Relaxed point defects in AlSi29C29N (Cm)

Each is one defect in a periodic cell, named by the atoms that it adds and removes. Nearby atoms may have rearranged, and its site needn't be the most stable one. Unless it was free, the lattice is the bulk crystal's, which may come from another functional.

Al in place of one N atom (Al4C87N2Si87, charge +4), loosely relaxed in r2SCAN:
180
Lattice="0 -9.2259 0 7.9977 -4.613 -0.0023 -0.0073 0 25.2331" pbc="T T T"
Si 5.342 -12.304 0.016
Si 7.978 -10.763 0.028
Si 7.974 -7.684 0.028
Si 5.333 -6.159 0.009
Al 2.675 -4.607 0.044
Al 7.909 -4.622 0.042
Al 5.378 -9.223 0.068
Si 2.688 -7.437 0.188
Si 2.687 -1.776 0.188
C 7.983 -10.746 1.894
C 7.98 -7.699 1.895
C 5.312 -6.141 1.876
C 5.315 -3.079 1.879
C 0.018 -9.224 1.97
C 5.332 -9.22 1.991
C 2.662 -7.671 1.967
C 2.667 -4.606 1.985
C 2.664 -1.546 1.969
Si 7.112 -12.305 2.561
Si 4.465 -10.757 2.598
Si 1.757 -9.227 2.602
Si 7.093 -9.226 2.596
Si 4.463 -7.693 2.598
Si 1.757 -6.115 2.609
Si 7.109 -6.148 2.562
Si 4.425 -4.614 2.585
Si 1.756 -3.107 2.608
C 7.1 -12.301 4.438
C 7.099 -6.163 4.44
C 4.439 -10.778 4.46
C 1.783 -9.231 4.459
C 7.113 -9.232 4.461
C 4.438 -7.685 4.46
C 1.763 -6.159 4.467
C 4.448 -4.619 4.454
C 1.762 -3.078 4.466
Si 7.987 -10.766 5.105
Si 5.329 -9.227 5.097
Si 2.661 -7.688 5.105
Si 7.986 -7.69 5.105
Si 5.329 -6.15 5.102
Si 2.661 -4.614 5.099
Si 7.99 -4.615 5.084
Si 5.329 -3.08 5.101
Si 2.662 -1.542 5.105
C 7.986 -10.761 6.979
C 5.322 -9.221 6.974
C 2.657 -7.683 6.978
C 7.986 -7.682 6.979
C 5.323 -6.145 6.977
C 2.658 -4.608 6.975
C 7.987 -4.609 6.966
C 5.324 -3.071 6.977
C 2.657 -1.533 6.978
Si 7.1 -12.303 7.607
Si 4.435 -10.763 7.607
Si 1.767 -9.225 7.605
Si 7.098 -9.225 7.608
Si 4.435 -7.687 7.607
Si 1.768 -6.149 7.608
Si 7.1 -6.148 7.607
Si 4.435 -4.612 7.608
Si 1.768 -3.075 7.608
C 7.1 -12.307 9.495
C 4.435 -10.769 9.495
C 1.767 -9.231 9.494
C 7.1 -9.231 9.496
C 4.435 -7.693 9.495
C 1.768 -6.155 9.496
C 7.1 -6.155 9.495
C 4.434 -4.618 9.497
C 1.768 -3.081 9.496
Si 7.988 -10.766 10.111
Si 5.321 -9.227 10.112
Si 2.656 -7.69 10.111
Si 7.988 -7.689 10.111
Si 5.322 -6.152 10.112
Si 2.655 -4.614 10.113
Si 7.988 -4.614 10.111
Si 5.322 -3.076 10.112
Si 2.656 -1.539 10.11
C 7.985 -10.759 12.012
C 5.318 -9.221 12.013
C 2.652 -7.684 12.012
C 7.985 -7.683 12.012
C 5.319 -6.146 12.013
C 2.652 -4.608 12.013
C 7.985 -4.608 12.012
C 5.319 -3.07 12.013
C 2.652 -1.532 12.012
Si 7.097 -12.301 12.614
Si 4.429 -10.762 12.614
Si 1.765 -9.225 12.615
Si 7.097 -9.225 12.612
Si 4.429 -7.688 12.614
Si 1.765 -6.151 12.615
Si 7.097 -6.149 12.614
Si 4.43 -4.612 12.613
Si 1.765 -3.073 12.615
C 7.097 -12.306 14.529
C 4.429 -10.768 14.53
C 1.765 -9.231 14.535
C 7.098 -9.231 14.523
C 4.429 -7.694 14.53
C 1.767 -6.157 14.531
C 7.097 -6.156 14.53
C 4.43 -4.617 14.523
C 1.767 -3.079 14.531
Si 7.987 -10.763 15.114
Si 5.322 -9.227 15.113
Si 2.653 -7.69 15.118
Si 7.986 -7.692 15.114
Si 5.316 -6.15 15.112
Si 2.655 -4.614 15.116
Si 7.984 -4.614 15.113
Si 5.316 -3.078 15.113
Si 2.652 -1.538 15.118
C 7.987 -10.755 17.035
C 5.324 -9.22 17.036
C 7.986 -7.687 17.035
C 5.313 -6.144 17.031
C 2.652 -4.608 17.038
C 5.313 -3.071 17.032
C 2.651 -7.685 17.07
C 7.978 -4.609 17.058
C 2.651 -1.531 17.069
Si 7.087 -12.284 17.607
Si 4.445 -10.759 17.614
Si 1.755 -9.224 17.592
Si 7.1 -9.225 17.625
Si 4.445 -7.689 17.614
Si 7.086 -6.166 17.606
Si 1.761 -6.137 17.625
Si 4.427 -4.611 17.62
Si 1.76 -3.086 17.623
C 7.082 -12.28 19.523
C 4.457 -10.761 19.548
C 7.108 -9.232 19.55
C 4.456 -7.696 19.549
C 7.081 -6.184 19.523
C 4.429 -4.616 19.545
C 1.769 -6.141 19.563
C 1.765 -3.093 19.562
C 1.747 -9.232 19.704
Si 2.71 -7.619 20.082
Si 5.319 -6.14 20.135
Si 7.841 -4.617 20.069
Si 5.319 -3.084 20.133
Si 2.707 -1.606 20.076
Si 7.986 -10.757 20.154
Si 5.348 -9.224 20.151
Si 7.983 -7.699 20.154
Si 2.668 -4.611 20.179
Si 1.676 -9.225 21.717
C 5.334 -6.115 22.047
C 7.905 -4.613 22.012
C 5.334 -3.093 22.049
C 2.675 -10.732 22.087
C 5.35 -9.216 22.1
C 2.671 -7.704 22.087
C -0.003 -6.143 22.07
C 2.669 -4.605 22.117
C -0.005 -3.073 22.07
Si 4.499 -10.814 22.63
Si 4.498 -7.625 22.63
Si 7.103 -12.28 22.688
Si 7.141 -9.224 22.704
Si 1.753 -6.154 22.714
Si 7.1 -6.171 22.694
Si 4.452 -4.607 22.691
Si 1.753 -3.063 22.712
Al 2.953 -9.223 23.813
C 7.052 -12.219 24.545
C 4.339 -10.789 24.535
C 4.331 -7.665 24.531
C 7.031 -6.249 24.549
N 7.183 -9.226 24.567
C 1.689 -6.195 24.574
N 4.522 -4.612 24.554
C 1.689 -3.024 24.572

Al in place of one N atom (Al4C87N2Si87, charge -2), relaxed in r2SCAN:
180
Lattice="0 -9.2259 0 7.9977 -4.613 -0.0023 -0.0073 0 25.2331" pbc="T T T"
Al 2.671 -4.614 0.003
Si 2.76 -7.479 0.117
Si 2.778 -1.775 0.128
Al 7.69 -4.62 0.172
C 7.996 -7.689 1.898
C -0.001 -6.141 1.899
C 5.332 -6.136 1.899
C 5.333 -3.083 1.898
C 5.328 -9.223 1.985
C 2.695 -7.629 2.012
C 2.681 -4.607 1.994
C 2.691 -1.584 2.013
C 7.952 -4.61 2.112
Si 1.774 -9.221 2.503
Si 7.098 -9.225 2.531
Si 7.1 -12.299 2.572
Si 4.46 -10.771 2.566
Si 4.459 -7.682 2.565
Si 7.098 -6.152 2.571
Si 1.787 -6.125 2.571
Si 4.443 -4.612 2.553
Si 1.786 -3.1 2.573
C 7.104 -12.282 4.478
C 4.455 -10.776 4.476
C 1.792 -9.232 4.451
C 7.12 -9.231 4.454
C 4.455 -7.687 4.475
C 1.767 -6.154 4.479
C 7.102 -6.18 4.478
C 4.458 -4.618 4.466
C 1.766 -3.085 4.48
Si 0.005 -9.228 5.04
Si 5.336 -12.3 5.083
Si 2.668 -10.763 5.06
Si 5.34 -9.228 5.064
Si 2.667 -7.693 5.059
Si 5.336 -6.155 5.082
Si -0.001 -6.143 5.083
Si 2.667 -4.615 5.068
Si -0.002 -3.086 5.083
C 5.331 -12.299 6.984
C 2.666 -10.76 6.972
C -0.001 -9.221 6.962
C 5.335 -9.222 6.973
C 2.666 -7.683 6.971
C -0.001 -6.143 6.984
C 5.331 -6.145 6.983
C 2.669 -4.609 6.975
C -0.001 -3.074 6.984
Si 7.111 -12.303 7.58
Si 4.443 -10.762 7.581
Si 1.776 -9.225 7.574
Si 7.109 -9.225 7.589
Si 4.443 -7.689 7.58
Si 1.779 -6.15 7.582
Si 7.111 -6.148 7.579
Si 4.443 -4.613 7.588
Si 1.779 -3.075 7.582
C 7.11 -12.307 9.481
C 4.444 -10.768 9.482
C 1.777 -9.231 9.479
C 7.108 -9.231 9.486
C 4.443 -7.694 9.481
C 1.779 -6.155 9.483
C 7.11 -6.154 9.481
C 4.443 -4.618 9.486
C 1.779 -3.08 9.483
Si 2.665 -10.764 10.094
Si 5.33 -9.227 10.096
Si 2.665 -7.69 10.094
Si 0 -6.152 10.096
Si 5.332 -6.152 10.094
Si 2.665 -4.614 10.097
Si 0 -3.076 10.096
Si 5.332 -3.076 10.095
Si 0 -0.001 10.096
C 5.328 -12.295 11.989
C 2.662 -10.758 11.99
C -0.004 -9.221 11.991
C 5.327 -9.221 11.99
C 2.661 -7.683 11.989
C -0.004 -6.146 11.99
C 5.328 -6.146 11.989
C 2.661 -4.608 11.991
C -0.004 -3.07 11.99
Si 7.106 -12.3 12.609
Si 4.439 -10.762 12.61
Si 1.774 -9.224 12.611
Si 7.106 -9.224 12.607
Si 4.439 -7.687 12.61
Si 1.773 -6.15 12.61
Si 7.105 -6.149 12.609
Si 4.44 -4.611 12.609
Si 1.773 -3.074 12.61
C 7.105 -12.304 14.498
C 4.439 -10.768 14.499
C 1.774 -9.23 14.502
C 7.105 -9.23 14.495
C 4.439 -7.692 14.499
C 1.773 -6.154 14.5
C 7.105 -6.155 14.498
C 4.44 -4.617 14.497
C 1.773 -3.079 14.499
Si 7.992 -10.761 15.124
Si 5.328 -9.226 15.124
Si 2.662 -7.687 15.128
Si 7.992 -7.69 15.124
Si 5.327 -6.15 15.125
Si 2.662 -4.613 15.125
Si 7.991 -4.613 15.125
Si 5.327 -3.076 15.125
Si 2.662 -1.539 15.128
C 7.986 -13.832 17.008
C 5.323 -12.296 17.008
C 2.659 -10.76 17.013
C 7.988 -10.753 17.007
C 5.326 -9.22 17.007
C 2.659 -7.678 17.013
C 7.988 -7.686 17.007
C 5.323 -6.144 17.009
C 2.661 -4.606 17.006
Si 7.1 -12.292 17.639
Si 4.442 -10.759 17.644
Si 1.768 -9.223 17.638
Si 4.443 -7.688 17.643
Si 7.1 -6.154 17.639
Si 1.767 -6.14 17.642
Si 4.435 -4.61 17.646
Si 1.767 -3.08 17.642
Si 7.099 -9.223 17.652
C 7.097 -12.29 19.514
C 4.449 -10.764 19.522
C 1.768 -9.228 19.509
C 7.097 -9.228 19.541
C 4.45 -7.693 19.521
C 7.096 -6.166 19.514
C 1.764 -6.137 19.518
C 4.437 -4.615 19.528
C 1.764 -3.093 19.518
Si 2.668 -7.665 20.126
Si 7.964 -4.612 20.129
Si 2.665 -1.556 20.126
Si 7.99 -10.758 20.175
Si 5.322 -9.225 20.196
Si 7.989 -7.69 20.175
Si 5.324 -6.148 20.173
Si 2.664 -4.611 20.186
Si 5.325 -3.076 20.171
C 2.675 -7.635 21.961
C 7.935 -4.605 21.971
C 2.67 -1.57 21.964
C 7.987 -10.747 22.065
C 5.318 -9.22 22.111
C 7.986 -7.689 22.065
C 5.322 -6.141 22.055
C 2.672 -4.603 22.085
C 5.322 -3.073 22.053
Si 1.769 -9.216 22.446
Si 7.101 -12.298 22.701
Si 4.402 -10.786 22.717
Si 7.11 -9.221 22.716
Si 4.403 -7.665 22.721
Si 1.774 -6.161 22.715
Si 7.102 -6.145 22.705
Si 4.458 -4.61 22.69
Si 1.771 -3.055 22.715
C 7.031 -12.196 24.551
C 4.439 -10.915 24.565
Al 1.766 -9.247 24.629
N 7.172 -9.226 24.572
C 4.432 -7.564 24.57
C 7.016 -6.263 24.555
C 1.725 -6.138 24.561
N 4.545 -4.616 24.562
C 1.715 -3.101 24.559
Si 5.356 -12.295 25.21
Al 5.257 -9.229 25.221
Si 0.013 -6.166 25.209
Si 5.344 -6.164 25.213
Si 0.008 -3.055 25.211

Al in place of one N atom (Al4C87N2Si87, charge +3, atomic moments summing to 0.5 μB), loosely relaxed in r2SCAN:
180
Lattice="0 -9.2259 0 7.9977 -4.613 -0.0023 -0.0073 0 25.2331" pbc="T T T"
Si 5.344 -12.306 0.006
Si 7.977 -10.762 0.015
Si 7.973 -7.686 0.015
Si 5.337 -6.155 0
Al 2.673 -4.607 0.019
Al 7.944 -4.621 0.017
Al 5.408 -9.222 0.076
Si 2.695 -7.356 0.248
Si 2.688 -1.854 0.245
C 7.989 -10.743 1.894
C 7.986 -7.7 1.894
C 5.32 -6.138 1.877
C 5.322 -3.078 1.879
C 0.03 -9.222 1.962
C 5.334 -9.219 1.999
C 2.671 -7.651 2.013
C 2.67 -4.605 1.98
C 2.671 -1.563 2.011
Si 7.121 -12.306 2.553
Si 4.475 -10.761 2.609
Si 1.764 -9.225 2.604
Si 7.097 -9.225 2.595
Si 4.473 -7.685 2.61
Si 1.758 -6.106 2.626
Si 7.118 -6.144 2.555
Si 4.431 -4.612 2.582
Si 1.756 -3.115 2.624
C 7.107 -12.3 4.437
C 7.106 -6.161 4.438
C 4.448 -10.777 4.47
C 1.789 -9.23 4.465
C 7.118 -9.231 4.463
C 4.448 -7.683 4.47
C 1.766 -6.152 4.48
C 4.452 -4.617 4.455
C 1.765 -3.082 4.479
Si 7.99 -10.765 5.109
Si 5.336 -9.226 5.103
Si 2.667 -7.685 5.108
Si 7.99 -7.689 5.108
Si 5.337 -6.147 5.103
Si 2.667 -4.613 5.109
Si 5.337 -3.08 5.102
Si 2.668 -1.541 5.108
Si -0.002 0 5.087
C 7.992 -13.833 6.965
C 5.329 -12.297 6.977
C 2.662 -10.759 6.979
C 7.989 -10.76 6.98
C 5.327 -9.22 6.976
C 2.662 -7.681 6.98
C 7.989 -7.681 6.98
C 5.329 -6.143 6.977
C 2.664 -4.607 6.98
Si 7.105 -12.302 7.609
Si 4.44 -10.762 7.609
Si 1.772 -9.224 7.608
Si 7.102 -9.224 7.611
Si 4.44 -7.686 7.609
Si 1.772 -6.149 7.611
Si 7.105 -6.147 7.609
Si 4.441 -4.611 7.612
Si 1.772 -3.074 7.611
C 7.103 -12.307 9.491
C 4.437 -10.769 9.492
C 1.77 -9.231 9.491
C 7.103 -9.23 9.493
C 4.437 -7.692 9.491
C 1.771 -6.155 9.493
C 7.104 -6.154 9.492
C 4.437 -4.617 9.494
C 1.771 -3.08 9.493
Si 7.99 -10.765 10.112
Si 5.324 -9.227 10.113
Si 2.658 -7.689 10.113
Si 7.99 -7.689 10.112
Si 5.325 -6.151 10.114
Si 2.658 -4.614 10.114
Si 7.991 -4.614 10.114
Si 5.325 -3.076 10.114
Si 2.658 -1.538 10.113
C 7.985 -10.759 12.004
C 5.319 -9.221 12.005
C 2.653 -7.684 12.005
C 7.985 -7.683 12.004
C 5.32 -6.146 12.005
C 2.653 -4.608 12.006
C 7.986 -4.608 12.005
C 5.32 -3.07 12.005
C 2.653 -1.533 12.005
Si 7.097 -12.3 12.615
Si 4.431 -10.762 12.615
Si 1.766 -9.225 12.617
Si 7.097 -9.225 12.613
Si 4.431 -7.687 12.615
Si 1.765 -6.15 12.616
Si 7.097 -6.15 12.615
Si 4.431 -4.612 12.615
Si 1.765 -3.074 12.616
C 7.096 -12.306 14.516
C 4.43 -10.769 14.517
C 1.764 -9.231 14.521
C 7.096 -9.231 14.514
C 4.43 -7.694 14.517
C 1.764 -6.156 14.518
C 7.096 -6.157 14.516
C 4.43 -4.618 14.515
C 1.764 -3.081 14.518
Si 7.983 -10.765 15.114
Si 5.319 -9.228 15.112
Si 2.652 -7.689 15.118
Si 7.983 -7.691 15.114
Si 5.317 -6.152 15.114
Si 2.652 -4.615 15.114
Si 7.982 -4.615 15.114
Si 5.317 -3.078 15.115
Si 2.652 -1.54 15.118
C 7.98 -10.758 17.025
C 5.316 -9.222 17.022
C 2.648 -7.683 17.035
C 7.979 -7.687 17.024
C 5.313 -6.146 17.025
C 2.649 -4.609 17.022
C 7.976 -4.609 17.027
C 5.313 -3.072 17.025
C 2.648 -1.535 17.035
Si 7.09 -12.296 17.613
Si 4.434 -10.761 17.611
Si 1.755 -9.226 17.609
Si 7.091 -9.226 17.619
Si 4.433 -7.689 17.611
Si 7.09 -6.156 17.612
Si 1.758 -6.143 17.616
Si 4.424 -4.613 17.617
Si 1.757 -3.083 17.615
C 7.089 -12.298 19.532
C 4.44 -10.767 19.534
C 1.754 -9.233 19.547
C 7.092 -9.233 19.542
C 4.439 -7.694 19.534
C 7.089 -6.166 19.531
C 1.758 -6.143 19.537
C 4.424 -4.618 19.537
C 1.755 -3.094 19.534
Si 7.98 -10.76 20.134
Si 5.323 -9.226 20.133
Si 2.66 -7.669 20.068
Si 7.978 -7.697 20.134
Si 5.316 -6.145 20.121
Si 2.654 -4.614 20.149
Si 7.943 -4.616 20.088
Si 5.315 -3.084 20.121
Si 2.66 -1.563 20.065
C 2.657 -7.65 21.989
C 5.32 -6.123 22.047
C 7.916 -4.613 22.031
C 5.32 -3.088 22.049
C 2.655 -1.567 21.982
C 7.979 -10.751 22.06
C 5.319 -9.218 22.1
C 7.977 -7.692 22.059
C 2.659 -4.607 22.101
Si 1.709 -9.227 22.262
Si 4.434 -10.808 22.599
Si 4.436 -7.635 22.601
Si 7.087 -12.277 22.672
Si 7.115 -9.225 22.675
Si 1.75 -6.153 22.672
Si 7.084 -6.175 22.678
Si 4.443 -4.609 22.662
Si 1.75 -3.067 22.669
Al 3.028 -9.216 24.157
C 7.052 -12.218 24.544
C 4.321 -10.792 24.547
C 4.32 -7.658 24.547
C 7.033 -6.249 24.548
N 7.18 -9.226 24.565
C 1.682 -6.192 24.558
N 4.52 -4.611 24.552
C 1.682 -3.027 24.555

Al in place of one N atom (Al4C87N2Si87, charge +1, atomic moments summing to 0.5 μB), loosely relaxed in r2SCAN:
180
Lattice="0 -9.2259 0 7.9977 -4.613 -0.0023 -0.0073 0 25.2331" pbc="T T T"
Si 7.98 -10.761 -0.003
Al 2.667 -4.613 0.012
Al 5.364 -9.22 0.055
Si 2.665 -7.349 0.256
Si 2.6 -1.85 0.257
C 7.996 -10.742 1.896
C 7.992 -7.703 1.897
C 5.336 -6.134 1.883
C 5.334 -3.082 1.883
C 0.044 -9.221 1.97
C 5.329 -9.22 2.001
C 2.678 -4.608 1.99
C 2.682 -7.627 2.054
C 2.677 -1.59 2.055
Si 7.132 -12.311 2.535
Si 7.131 -6.139 2.539
Si 4.473 -10.774 2.599
Si 1.785 -9.225 2.592
Si 7.096 -9.227 2.578
Si 4.475 -7.674 2.602
Si 1.77 -6.105 2.629
Si 4.442 -4.613 2.57
Si 1.767 -3.121 2.629
C 7.114 -12.3 4.438
C 7.115 -6.162 4.441
C 4.458 -10.778 4.477
C 1.798 -9.23 4.474
C 7.121 -9.232 4.464
C 4.459 -7.683 4.478
C 1.767 -6.148 4.494
C 4.457 -4.618 4.459
C 1.766 -3.089 4.494
Si 5.345 -12.307 5.092
Si 7.994 -10.765 5.1
Si 0.008 -9.227 5.073
Si 5.341 -9.227 5.092
Si 2.673 -7.685 5.097
Si 7.993 -7.691 5.101
Si 5.345 -6.148 5.093
Si 2.671 -4.614 5.104
Si 2.673 -1.543 5.096
C 5.334 -12.299 6.977
C 2.667 -10.76 6.98
C 7.992 -10.76 6.982
C -0.001 -9.221 6.967
C 5.332 -9.222 6.977
C 2.667 -7.681 6.98
C 7.992 -7.683 6.982
C 5.335 -6.143 6.978
C 2.67 -4.608 6.984
Si 7.109 -12.303 7.6
Si 4.444 -10.764 7.6
Si 1.777 -9.225 7.597
Si 7.105 -9.225 7.604
Si 4.445 -7.686 7.6
Si 1.776 -6.15 7.602
Si 7.109 -6.147 7.601
Si 4.446 -4.612 7.604
Si 1.777 -3.074 7.602
C 7.107 -12.308 9.488
C 4.441 -10.769 9.488
C 1.773 -9.231 9.486
C 7.106 -9.231 9.49
C 4.441 -7.693 9.487
C 1.773 -6.156 9.489
C 7.107 -6.154 9.488
C 4.441 -4.618 9.49
C 1.773 -3.081 9.488
Si 7.993 -10.766 10.106
Si 5.327 -9.227 10.107
Si 2.661 -7.69 10.106
Si 7.993 -7.689 10.106
Si 5.328 -6.152 10.107
Si 2.661 -4.614 10.107
Si 7.994 -4.614 10.107
Si 5.328 -3.077 10.107
Si 2.661 -1.539 10.106
C 7.986 -10.76 11.996
C 5.32 -9.222 11.997
C 2.655 -7.684 11.997
C 7.986 -7.683 11.996
C 5.321 -6.147 11.997
C 2.655 -4.609 11.997
C 7.987 -4.609 11.998
C 5.321 -3.071 11.997
C 2.655 -1.533 11.997
Si 7.098 -12.301 12.612
Si 4.432 -10.763 12.613
Si 1.767 -9.225 12.614
Si 7.098 -9.225 12.611
Si 4.432 -7.687 12.612
Si 1.766 -6.15 12.613
Si 7.098 -6.15 12.612
Si 4.433 -4.612 12.611
Si 1.766 -3.074 12.613
C 7.096 -12.307 14.505
C 4.43 -10.77 14.506
C 1.764 -9.231 14.509
C 7.096 -9.231 14.503
C 4.43 -7.693 14.506
C 1.763 -6.156 14.506
C 7.096 -6.156 14.506
C 4.431 -4.618 14.504
C 1.763 -3.081 14.506
Si 7.982 -10.765 15.117
Si 5.318 -9.228 15.115
Si 2.652 -7.689 15.12
Si 7.982 -7.691 15.117
Si 5.317 -6.151 15.118
Si 2.653 -4.615 15.115
Si 7.982 -4.615 15.118
Si 5.317 -3.078 15.118
Si 2.651 -1.54 15.12
C 7.975 -10.757 17.013
C 5.314 -9.221 17.01
C 2.648 -7.68 17.019
C 7.975 -7.686 17.013
C 5.313 -6.144 17.015
C 2.65 -4.608 17.007
C 7.975 -4.608 17.015
C 5.313 -3.072 17.016
C 2.647 -1.536 17.019
Si 7.089 -12.297 17.626
Si 4.431 -10.761 17.622
Si 1.755 -9.225 17.619
Si 7.087 -9.226 17.63
Si 4.432 -7.688 17.621
Si 7.089 -6.153 17.625
Si 1.754 -6.14 17.619
Si 4.423 -4.612 17.627
Si 1.754 -3.084 17.619
C 7.088 -12.299 19.53
C 4.436 -10.767 19.523
C 1.756 -9.23 19.517
C 7.083 -9.231 19.537
C 4.436 -7.69 19.521
C 7.089 -6.161 19.527
C 1.75 -6.136 19.513
C 4.423 -4.617 19.533
C 1.748 -3.097 19.513
Si 7.977 -10.759 20.144
Si 2.652 -7.662 20.083
Si 7.975 -7.695 20.143
Si 5.314 -6.146 20.142
Si 7.962 -4.614 20.119
Si 5.312 -3.078 20.142
Si 2.649 -1.564 20.083
Si 5.31 -9.224 20.153
Si 2.648 -4.612 20.155
C 2.65 -7.626 21.942
C 2.641 -1.582 21.942
C 7.942 -4.609 22.028
C 7.973 -10.747 22.058
C 5.302 -9.218 22.101
C 7.97 -7.695 22.056
C 5.317 -6.131 22.056
C 2.656 -4.605 22.088
C 5.313 -3.076 22.059
Si 1.757 -9.219 22.412
Si 4.386 -10.793 22.635
Si 4.395 -7.646 22.637
Si 7.091 -12.285 22.681
Si 7.095 -9.225 22.677
Si 1.753 -6.157 22.675
Si 7.09 -6.164 22.685
Si 4.441 -4.607 22.667
Si 1.75 -3.063 22.674
Al 2.849 -9.212 24.358
C 7.067 -12.234 24.555
C 4.291 -10.801 24.564
N 7.149 -9.231 24.566
C 4.328 -7.635 24.563
C 1.674 -6.151 24.553
C 7.055 -6.237 24.556
N 4.522 -4.609 24.558
C 1.669 -3.093 24.551
Si 5.331 -12.296 25.228
Al 0.074 -9.249 25.228
Si 7.965 -7.696 25.228
Si 5.339 -6.158 25.22

Al in place of one N atom (Al4C87N2Si87, charge -1, atomic moments summing to 0.5 μB), relaxed in r2SCAN:
180
Lattice="0 -9.2259 0 7.9977 -4.613 -0.0023 -0.0073 0 25.2331" pbc="T T T"
Al 2.668 -4.627 0.004
Si 2.767 -7.454 0.137
Al 7.665 -4.63 0.171
Si 2.713 -1.8 0.154
C 0.005 -6.138 1.898
C 5.345 -6.13 1.895
C 0.002 -3.081 1.899
C 5.341 -3.084 1.895
C 5.332 -9.222 1.985
C 2.703 -7.627 2.019
C 2.686 -4.607 1.992
C 2.693 -1.589 2.021
C 7.987 -4.61 2.078
Si 1.796 -9.222 2.534
Si 7.1 -9.227 2.543
Si 7.116 -12.295 2.568
Si 4.468 -10.77 2.573
Si 4.47 -7.679 2.574
Si 7.116 -6.156 2.572
Si 1.792 -6.122 2.583
Si 4.446 -4.613 2.558
Si 1.786 -3.106 2.587
C 7.11 -12.288 4.468
C 4.46 -10.777 4.474
C 1.799 -9.231 4.458
C 7.124 -9.232 4.455
C 4.461 -7.685 4.475
C 1.771 -6.153 4.48
C 7.11 -6.175 4.47
C 4.462 -4.618 4.464
C 1.77 -3.086 4.482
Si 5.341 -12.302 5.086
Si 2.673 -10.766 5.071
Si 0.012 -9.227 5.053
Si 5.345 -9.228 5.071
Si 2.673 -7.689 5.07
Si 5.341 -6.153 5.087
Si 0.002 -6.145 5.088
Si 2.672 -4.616 5.077
Si 0.002 -3.085 5.089
C 5.334 -12.299 6.981
C 2.669 -10.76 6.973
C 0.002 -9.221 6.964
C 5.336 -9.222 6.973
C 2.669 -7.682 6.973
C 0.001 -6.144 6.983
C 5.335 -6.144 6.981
C 2.672 -4.608 6.976
C 0 -3.073 6.984
Si 7.113 -12.302 7.586
Si 4.446 -10.762 7.587
Si 1.78 -9.225 7.582
Si 7.11 -9.225 7.593
Si 4.446 -7.688 7.587
Si 1.781 -6.15 7.588
Si 7.114 -6.148 7.586
Si 4.446 -4.612 7.593
Si 1.781 -3.075 7.588
C 7.112 -12.307 9.483
C 4.445 -10.768 9.484
C 1.779 -9.231 9.481
C 7.11 -9.231 9.487
C 4.445 -7.693 9.483
C 1.78 -6.155 9.485
C 7.112 -6.154 9.483
C 4.445 -4.618 9.487
C 1.78 -3.08 9.485
Si 5.333 -12.302 10.099
Si 2.667 -10.764 10.099
Si 0.002 -9.227 10.101
Si 5.332 -9.227 10.1
Si 2.667 -7.69 10.098
Si 0.001 -6.152 10.101
Si 5.333 -6.152 10.099
Si 2.667 -4.614 10.101
Si 0.001 -3.075 10.1
C 5.329 -12.295 11.992
C 2.663 -10.758 11.993
C -0.003 -9.22 11.995
C 5.328 -9.22 11.993
C 2.663 -7.683 11.993
C -0.003 -6.145 11.993
C 5.329 -6.146 11.992
C 2.662 -4.607 11.994
C -0.003 -3.069 11.993
Si 7.107 -12.299 12.611
Si 4.44 -10.762 12.611
Si 1.775 -9.224 12.613
Si 7.107 -9.224 12.609
Si 4.44 -7.686 12.611
Si 1.775 -6.149 12.612
Si 7.107 -6.149 12.611
Si 4.441 -4.611 12.61
Si 1.775 -3.073 12.612
C 7.105 -12.304 14.501
C 4.439 -10.768 14.502
C 1.774 -9.23 14.505
C 7.105 -9.23 14.498
C 4.439 -7.692 14.502
C 1.773 -6.154 14.502
C 7.105 -6.155 14.501
C 4.44 -4.617 14.5
C 1.773 -3.079 14.502
Si 7.992 -10.762 15.122
Si 5.328 -9.226 15.122
Si 2.662 -7.687 15.127
Si 7.992 -7.69 15.122
Si 5.326 -6.15 15.123
Si 2.662 -4.613 15.123
Si 7.992 -4.613 15.123
Si 5.326 -3.076 15.123
Si 2.662 -1.539 15.127
C 7.985 -13.832 17.011
C 5.321 -12.296 17.01
C 2.658 -10.76 17.015
C 7.987 -10.754 17.009
C 5.326 -9.22 17.009
C 2.659 -7.679 17.015
C 7.987 -7.686 17.009
C 5.322 -6.144 17.01
C 2.66 -4.607 17.008
Si 7.098 -12.292 17.633
Si 4.441 -10.759 17.638
Si 1.767 -9.223 17.632
Si 7.098 -9.224 17.646
Si 4.443 -7.688 17.637
Si 7.098 -6.155 17.633
Si 1.766 -6.14 17.636
Si 4.434 -4.61 17.64
Si 1.766 -3.081 17.637
C 7.093 -12.29 19.514
C 4.446 -10.764 19.522
C 1.765 -9.228 19.511
C 7.095 -9.229 19.541
C 4.449 -7.694 19.52
C 7.094 -6.167 19.513
C 1.762 -6.138 19.518
C 4.434 -4.615 19.529
C 1.762 -3.094 19.519
Si 2.667 -7.664 20.113
Si 7.958 -4.612 20.113
Si 2.663 -1.558 20.114
Si 7.987 -10.759 20.165
Si 5.321 -9.225 20.186
Si 7.986 -7.692 20.165
Si 5.322 -6.148 20.163
Si 2.662 -4.612 20.178
Si 5.32 -3.075 20.162
C 2.672 -7.635 21.957
C 7.921 -4.606 21.966
C 2.661 -1.57 21.962
C 7.983 -10.749 22.064
C 5.313 -9.221 22.11
C 7.981 -7.691 22.063
C 5.318 -6.14 22.053
C 2.667 -4.605 22.085
C 5.313 -3.069 22.055
Si 1.753 -9.214 22.396
Si 7.092 -12.296 22.685
Si 4.391 -10.781 22.703
Si 7.105 -9.224 22.705
Si 4.403 -7.662 22.706
Si 1.769 -6.162 22.706
Si 7.097 -6.15 22.688
Si 4.452 -4.61 22.681
Si 1.765 -3.061 22.707
C 7.033 -12.208 24.553
C 4.384 -10.879 24.57
Al 1.794 -9.22 24.586
N 7.16 -9.233 24.571
C 4.427 -7.565 24.565
C 7.034 -6.259 24.551
C 1.714 -6.145 24.559
N 4.543 -4.612 24.563
C 1.703 -3.12 24.558
Si 5.326 -12.282 25.215
Al 5.264 -9.222 25.228
Si 0.007 -6.159 25.216
Si 5.341 -6.167 25.21
Si -0.001 -3.076 25.215
